Relaxed crystal structures

Ca2HgZn2Se5 (I-4m2), relaxed in r2SCAN+rVV10:
{"group": "I-4m2", "cell": {"a": 4.245, "c": 31.297}, "sites": [["Ca", "4e", 0, 0, 0.192], ["Hg", "2a", 0, 0, 0], ["Zn", "4e", 0, 0, 0.4082], ["Se", "2c", 0, 0.5, 0.25], ["Se", "4f", 0, 0.5, 0.0509], ["Se", "4f", 0, 0.5, 0.6337]]}

Mg2HgCd2Se5 (I-4m2), relaxed in r2SCAN+rVV10:
{"group": "I-4m2", "cell": {"a": 4.277, "c": 30.123}, "sites": [["Mg", "4e", 0, 0, 0.2024], ["Hg", "2a", 0, 0, 0], ["Cd", "4e", 0, 0, 0.3964], ["Se", "2c", 0, 0.5, 0.25], ["Se", "4f", 0, 0.5, 0.0524], ["Se", "4f", 0, 0.5, 0.6552]]}

Ca2CdZn2Se5 (I-4m2), relaxed in r2SCAN+rVV10:
{"group": "I-4m2", "cell": {"a": 4.237, "c": 31.305}, "sites": [["Ca", "4e", 0, 0, 0.1919], ["Cd", "2a", 0, 0, 0], ["Zn", "4e", 0, 0, 0.4085], ["Se", "2c", 0, 0.5, 0.25], ["Se", "4f", 0, 0.5, 0.0501], ["Se", "4f", 0, 0.5, 0.6336]]}

Mg4HgSe5 (I-4m2), relaxed in r2SCAN+rVV10:
{"group": "I-4m2", "cell": {"a": 4.232, "c": 29.668}, "sites": [["Mg", "4e", 0, 0, 0.2008], ["Hg", "2a", 0, 0, 0], ["Mg", "4e", 0, 0, 0.3975], ["Se", "2c", 0, 0.5, 0.25], ["Se", "4f", 0, 0.5, 0.0541], ["Se", "4f", 0, 0.5, 0.6516]]}

Mg2HgSe3 (I-4m2), relaxed in r2SCAN+rVV10:
{"group": "I-4m2", "cell": {"a": 4.264, "c": 17.768}, "sites": [["Mg", "4e", 0, 0, 0.331], ["Hg", "2a", 0, 0, 0], ["Se", "2d", 0, 0.5, 0.75], ["Se", "4f", 0, 0.5, 0.0894]]}
